Relaxed structures: Im-3m Na(110) on I4/mmm SrGa4(112)

6 cells of Na(110) on 2 of SrGa4(112), with [1-10] along [11-1]; the film is strained by +4.2% and −0.7% in the plane and −0.4% along its normal. The learned potential PET-MAD placed the film on the substrate, for up to three pairs of terminations. DFT then relaxed up to 6 Å on each side of the interface, with the rest of the substrate held and the rest of the film rigid, and the same atoms of each slab alone.

The interface (Ga40Na24Sr10), relaxed in r2SCAN+rVV10:
74
Lattice="6.1659 0 0 0 12.4598 0 0 0 36" pbc="T T F"
Ga 1.331 3.114 6.51
Ga 1.331 9.344 6.51
Sr 0.036 0 6.887
Ga 3.107 1.347 6.912
Ga 3.106 4.88 6.908
Sr 0.036 6.23 6.887
Ga 3.107 7.577 6.912
Ga 3.106 11.11 6.908
Ga 5.002 3.116 7.281
Ga 5.002 9.346 7.281
Ga 2.545 6.225 9.136
Ga 2.545 12.455 9.136
Ga 4.502 1.644 9.564
Ga 4.503 4.585 9.565
Ga 4.502 7.874 9.564
Ga 4.503 10.815 9.565
Sr 1.429 3.112 9.736
Sr 1.429 9.342 9.736
Ga 0.278 -0.001 10.237
Ga 0.278 6.229 10.237
Ga 4.097 3.115 11.716
Ga 4.097 9.345 11.716
Sr 3.019 0 12.347
Ga 6.102 1.558 12.347
Ga 6.102 4.672 12.347
Sr 3.019 6.23 12.347
Ga 6.102 7.787 12.347
Ga 6.102 10.902 12.347
Ga 1.94 3.115 12.978
Ga 1.94 9.345 12.978
Ga 5.719 0 14.437
Ga 5.686 6.23 14.471
Sr 4.594 3.122 15.042
Sr 4.594 9.338 15.042
Ga 1.528 1.624 15.08
Ga 1.514 4.621 15.121
Ga 1.514 7.839 15.12
Ga 1.528 10.836 15.08
Ga 3.485 0 15.581
Ga 3.461 6.23 15.702
Ga 1.054 3.119 17.309
Ga 1.052 9.339 17.307
Sr 6.123 -0.001 17.602
Sr 6.064 6.229 17.678
Ga 3.002 1.395 17.758
Ga 3 11.062 17.756
Ga 3.001 4.793 17.95
Ga 3 7.666 17.951
Ga 4.88 3.02 18.37
Ga 4.878 9.439 18.374
Na 1.394 2.512 20.249
Na 1.389 9.927 20.247
Na 3.983 12.439 20.532
Na 1.819 6.216 20.705
Na 4.577 4.237 21.021
Na 4.574 8.198 21.016
Na 1.18 12.443 23.284
Na 1.294 4.11 23.629
Na 1.293 8.317 23.627
Na 4.286 1.972 23.67
Na 4.285 10.452 23.673
Na 4.365 6.215 23.852
Na 1.244 2.059 26.668
Na 4.327 4.136 26.668
Na 1.244 6.213 26.668
Na 4.327 8.289 26.668
Na 1.244 10.366 26.668
Na 4.327 12.443 26.668
Na 4.327 2.064 29.611
Na 1.244 4.14 29.611
Na 4.327 6.217 29.611
Na 1.244 8.293 29.611
Na 4.327 10.37 29.611
Na 1.244 12.447 29.611

The strained slab of Im-3m Na(110) alone (Na24), relaxed in r2SCAN+rVV10:
24
Lattice="6.1659 0 0 0 12.4598 0 0 0 22.4" pbc="T T F"
Na 1.263 2.052 6.801
Na 4.344 4.131 6.808
Na 1.26 6.21 6.812
Na 4.339 8.287 6.805
Na 1.258 10.36 6.808
Na 4.335 12.444 6.816
Na 4.33 2.058 9.71
Na 1.25 4.126 9.703
Na 4.334 6.206 9.71
Na 1.254 8.288 9.721
Na 4.329 10.364 9.708
Na 1.247 12.439 9.706
Na 1.253 2.057 12.657
Na 4.336 4.134 12.657
Na 1.253 6.21 12.657
Na 4.336 8.287 12.657
Na 1.253 10.364 12.657
Na 4.336 12.44 12.657
Na 4.336 2.061 15.599
Na 1.253 4.138 15.599
Na 4.336 6.214 15.599
Na 1.253 8.291 15.599
Na 4.336 10.368 15.599
Na 1.253 12.444 15.599
